Relaxed structures from a DFT study of these cases:
- solid Hf(C15H27NSi)(C5H5)(Me) (C15H27NSi has SMILES Cc1c(C)c(C)[c-]([Si](C)(C)[N-]C(C)(C)C)c1C); molecular crystal, 4 formula units per primitive cell, hypothetical packing copied from the Zr analogue, an ordered model of a disordered crystal
- gaseous Hf(C15H27NSi)(C5H5)(Me) (C15H27NSi has SMILES Cc1c(C)c(C)[c-]([Si](C)(C)[N-]C(C)(C)C)c1C); 4 formula units per primitive cell, hypothetical packing copied from the Zr analogue, an ordered model of a disordered crystal

They can include metastable forms, forms that only their symmetry keeps from distorting, and reference structures, such as a clean host or a free molecule. Many lattices were held, and may come from another functional.

The crystal (HfSiC21H35N), relaxed in rev-vdW-DF2 with the lattice free:
{"group": "Pna2_1", "cell": {"a": 15.66, "b": 10.197, "c": 13.077}, "sites": [["C", "4a", 0.0062, 0.1769, 0.2298], ["C", "4a", 0.012, 0.3695, 0.5102], ["C", "4a", 0.0194, 0.3175, 0.8341], ["C", "4a", 0.0318, 0.9554, 0.6954], ["C", "4a", 0.0415, 0.4569, 0.5875], ["C", "4a", 0.0585, 0.251, 0.5191], ["C", "4a", 0.0747, 0.9305, 0.5912], ["C", "4a", 0.0988, 0.9944, 0.7756], ["C", "4a", 0.1066, 0.392, 0.6432], ["C", "4a", 0.1171, 0.2647, 0.6015], ["C", "4a", 0.1521, 0.4651, 0.3], ["C", "4a", 0.16, 0.5861, 0.2359], ["C", "4a", 0.1624, 0.5873, 0.1266], ["C", "4a", 0.165, 0.4662, 0.0619], ["C", "4a", 0.1726, 0.7168, 0.271], ["C", "4a", 0.1728, 0.7197, 0.0938], ["C", "4a", 0.1796, 0.8017, 0.1835], ["C", "4a", 0.1818, 0.765, 0.985], ["C", "4a", 0.1829, 0.7557, 0.3808], ["C", "4a", 0.1837, 0.0716, 0.0707], ["C", "4a", 0.193, 0.066, 0.2992], ["H", "4a", 0.0173, 0.728, 0.3967], ["H", "4a", 0.0184, 0.5562, 0.601], ["H", "4a", 0.0193, 0.4246, 0.8479], ["H", "4a", 0.0261, 0.9084, 0.5326], ["H", "4a", 0.0366, 0.6096, 0.9533], ["H", "4a", 0.0374, 0.169, 0.3048], ["H", "4a", 0.0448, 0.7488, 0.736], ["H", "4a", 0.0497, 0.1644, 0.4717], ["H", "4a", 0.0533, 0.2133, 0.1738], ["H", "4a", 0.0676, 0.0084, 0.8504], ["H", "4a", 0.0863, 0.2841, 0.8419], ["H", "4a", 0.101, 0.4, 0.2719], ["H", "4a", 0.1126, 0.0147, 0.5654], ["H", "4a", 0.1181, 0.8453, 0.5963], ["H", "4a", 0.1194, 0.3912, 0.0883], ["H", "4a", 0.1313, 0.0866, 0.756], ["H", "4a", 0.135, 0.8413, 0.9647], ["H", "4a", 0.1377, 0.4877, 0.3803], ["H", "4a", 0.1419, 0.4317, 0.7078], ["H", "4a", 0.146, 0.0544, 0.0009], ["H", "4a", 0.1475, 0.8454, 0.3997], ["H", "4a", 0.1477, 0.917, 0.7833], ["H", "4a", 0.1511, 0.4853, 0.9808], ["H", "4a", 0.1603, 0.0482, 0.3724], ["H", "4a", 0.1608, 0.6781, 0.4328], ["H", "4a", 0.1637, 0.193, 0.627], ["H", "4a", 0.1737, 0.6834, 0.9309], ["H", "4a", 0.1832, 0.1779, 0.0859], ["H", "4a", 0.1944, 0.1728, 0.2863], ["H", "4a", 0.212, 0.4077, 0.2987], ["H", "4a", 0.2292, 0.4214, 0.0654], ["H", "4a", 0.2402, 0.5329, 0.8086], ["H", "4a", 0.246, 0.8065, 0.972], ["H", "4a", 0.249, 0.2738, 0.8981], ["H", "4a", 0.2496, 0.5436, 0.5542], ["Hf", "4a", 0.0325, 0.7336, 0.1766], ["N", "4a", 0.0352, 0.9412, 0.189], ["Si", "4a", 0.1447, 0.9769, 0.1859]]}

A free molecule (21 C, 35 H, 1 Hf, 1 N and 1 Si atoms), relaxed in rev-vdW-DF2:
59
pbc="F F F"
H 0.167 3.047 2.231
H 0.826 2.544 3.81
H -0.557 1.677 3.105
H 0.78 -0.607 3.201
H 2.069 0.32 4.011
H 2.426 -0.634 2.541
H 2.565 2.923 1.41
H 3.447 1.368 1.462
H 3.107 2.263 2.965
H -0.237 -3.492 -3.432
H -1.19 -3.805 -1.968
H 0.579 -3.753 -1.874
H -2.973 -1.522 -3.662
H -3.045 -2.568 -2.236
H -3.712 -0.924 -2.167
H 2.743 -0.933 -2.667
H 2.285 -2.461 -1.887
H 2.695 -1.051 -0.895
H -1.764 2.211 -2.82
H -2.156 2.111 -1.097
H -3.12 1.206 -2.279
H 3.403 2.756 -0.851
H 2.945 1.901 -2.342
H 3.607 0.992 -0.966
H 1.07 4.076 -0.161
H -0.58 3.438 -0.323
H 0.409 3.742 -1.775
H 0 -3.493 0.548
H 0.675 -2.622 1.932
H 1.542 -2.624 0.387
H -1.262 -0.357 3.414
H -2.383 1.465 1.755
H -1.738 -2.804 2.405
H -3.611 0.132 -0.223
H -3.188 -2.517 0.155
N 0.833 0.782 0.835
C 0.39 2.176 2.866
C 1.675 0.006 3.031
C 2.701 1.989 1.978
C -0.296 -3.287 -2.348
C -2.884 -1.529 -2.561
C 2.19 -1.369 -1.819
C -2.099 1.524 -2.026
C 1.372 1.229 2.151
C 2.952 1.831 -1.241
C 0.438 3.377 -0.734
C 0.537 -2.572 0.838
C -1.806 -0.572 2.5
C -2.406 0.384 1.636
C -2.071 -1.862 1.979
C -3.046 -0.319 0.587
C -2.831 -1.71 0.793
C -0.354 -1.814 -2.085
C -1.538 -1.017 -2.146
C 0.75 -0.944 -1.86
C -1.17 0.343 -1.929
C 0.256 0.402 -1.742
Si 1.163 1.634 -0.66
Hf -0.579 -0.687 0.25
